Relaxed structures from a DFT study of gaseous Si(SH)4; name: tetrakis(sulfanyl)silane

They can include metastable forms and fragments. An ion may have rearranged or come apart. Learned potentials proposed many of the starting structures.

The neutral form of Si(SH)4 (4 H, 4 S and 1 Si atoms, singlet), relaxed in ωB97X-D3(BJ):
9
pbc="F F F"
Si 0.001 0.001 -0.001
S -1.66 -1.283 -0.275
H -1.029 -2.361 0.213
S 0.57 0.337 2.01
H -0.566 0.976 2.326
S 1.647 -0.935 -0.946
H 2.526 0.002 -0.557
S -0.555 1.883 -0.792
H -0.934 1.381 -1.977

The cation of Si(SH)4 (4 H, 4 S and 1 Si atoms, charge +1, doublet), relaxed in ωB97X-D3(BJ):
9
pbc="F F F"
Si -0.078 -0.033 0.095
S -1.667 -1.303 -0.3
H -2.531 -0.562 0.415
S 0.271 0.697 2.003
H 0.059 -0.501 2.577
S 1.608 -0.831 -1.011
H 2.512 -0.164 -0.271
S 0.245 1.64 -1.246
H -0.418 1.058 -2.261

The anion of Si(SH)4 (4 H, 4 S and 1 Si atoms, charge -1, doublet), relaxed in ωB97X-D3(BJ):
9
pbc="F F F"
Si -0.164 -0.108 0.223
S -1.585 -1.435 -1.051
H -2.679 -0.991 -0.422
S 0.92 0.998 1.961
H 0.964 -0.098 2.726
S 1.554 -1.123 -0.676
H 2.457 -0.325 -0.096
S -0.487 1.814 -0.773
H -0.98 1.269 -1.891
